Relaxed crystal structures

Ti2Co3Si (P63/mmc), relaxed in r2SCAN:
{"group": "P6_3/mmc", "cell": {"a": 4.785, "c": 7.3}, "sites": [["Ti", "4f", "1/3", "2/3", 0.0608], ["Co", "6h", 0.8291, 0.6582, 0.25], ["Si", "2a", 0, 0, 0]]}

Mo2Be3Si (P63/mmc), relaxed in r2SCAN:
{"group": "P6_3/mmc", "cell": {"a": 4.484, "c": 7.496}, "sites": [["Mo", "4f", "1/3", "2/3", 0.0648], ["Be", "6h", 0.828, 0.656, 0.25], ["Si", "2a", 0, 0, 0]]}

V2SiB2 (P63/mmc), relaxed in r2SCAN:
{"group": "P6_3/mmc", "cell": {"a": 2.972, "c": 13.144}, "sites": [["V", "4e", 0, 0, 0.1109], ["B", "4f", "1/3", "2/3", -0.0015], ["Si", "2c", "1/3", "2/3", 0.25]]}

Nb2SiB2 (P63/mmc), no spin, relaxed in r2SCAN:
{"group": "P6_3/mmc", "cell": {"a": 3.16, "c": 13.936}, "sites": [["Nb", "4e", 0, 0, 0.1136], ["B", "4f", "1/3", "2/3", -0.0009], ["Si", "2c", "1/3", "2/3", 0.25]]}

Cr2SiB2 (P63/mmc), relaxed in r2SCAN:
{"group": "P6_3/mmc", "cell": {"a": 2.913, "c": 13.166}, "sites": [["Cr", "4e", 0, 0, 0.1109], ["B", "4f", "1/3", "2/3", -0.0015], ["Si", "2c", "1/3", "2/3", 0.25]]}

Cr2SiB2 (P63/mmc), no spin, relaxed in r2SCAN:
{"group": "P6_3/mmc", "cell": {"a": 2.957, "c": 12.383}, "sites": [["Cr", "4e", 0, 0, 0.1119], ["B", "4f", "1/3", "2/3", -0.0002], ["Si", "2c", "1/3", "2/3", 0.25]]}

Cr2SiB2 (P63/mmc), relaxed in r2SCAN:
{"group": "P6_3/mmc", "cell": {"a": 2.796, "c": 14.374}, "sites": [["Cr", "4f", "1/3", "2/3", 0.1227], ["B", "4f", "1/3", "2/3", -0.0231], ["Si", "2d", "1/3", "2/3", 0.75]]}

Cr2SiB2 (P63/mmc), no spin, relaxed in r2SCAN:
{"group": "P6_3/mmc", "cell": {"a": 2.796, "c": 14.226}, "sites": [["Cr", "4f", "1/3", "2/3", 0.1232], ["B", "4f", "1/3", "2/3", -0.0254], ["Si", "2b", 0, 0, 0.25]]}

Mn2SiB2 (P63/mmc), relaxed in r2SCAN:
{"group": "P6_3/mmc", "cell": {"a": 2.798, "c": 14.18}, "sites": [["Mn", "4f", "1/3", "2/3", 0.1223], ["B", "4f", "1/3", "2/3", -0.0259], ["Si", "2b", 0, 0, 0.25]]}

Cr2Be3Si (P63/mmc), no spin, relaxed in r2SCAN:
{"group": "P6_3/mmc", "cell": {"a": 4.251, "c": 7.174}, "sites": [["Cr", "4f", "1/3", "2/3", 0.0631], ["Be", "6h", 0.827, 0.654, 0.25], ["Si", "2a", 0, 0, 0]]}

V2SiB2 (P63/mmc), relaxed in r2SCAN:
{"group": "P6_3/mmc", "cell": {"a": 2.917, "c": 14.03}, "sites": [["V", "4f", "1/3", "2/3", 0.144], ["B", "2b", 0, 0, 0.25], ["B", "2d", "1/3", "2/3", 0.75], ["Si", "2a", 0, 0, 0]]}

V2SiB2 (P63/mmc), no spin, relaxed in r2SCAN:
{"group": "P6_3/mmc", "cell": {"a": 2.938, "c": 13.798}, "sites": [["V", "4f", "1/3", "2/3", 0.1459], ["B", "2b", 0, 0, 0.25], ["B", "2d", "1/3", "2/3", 0.75], ["Si", "2a", 0, 0, 0]]}
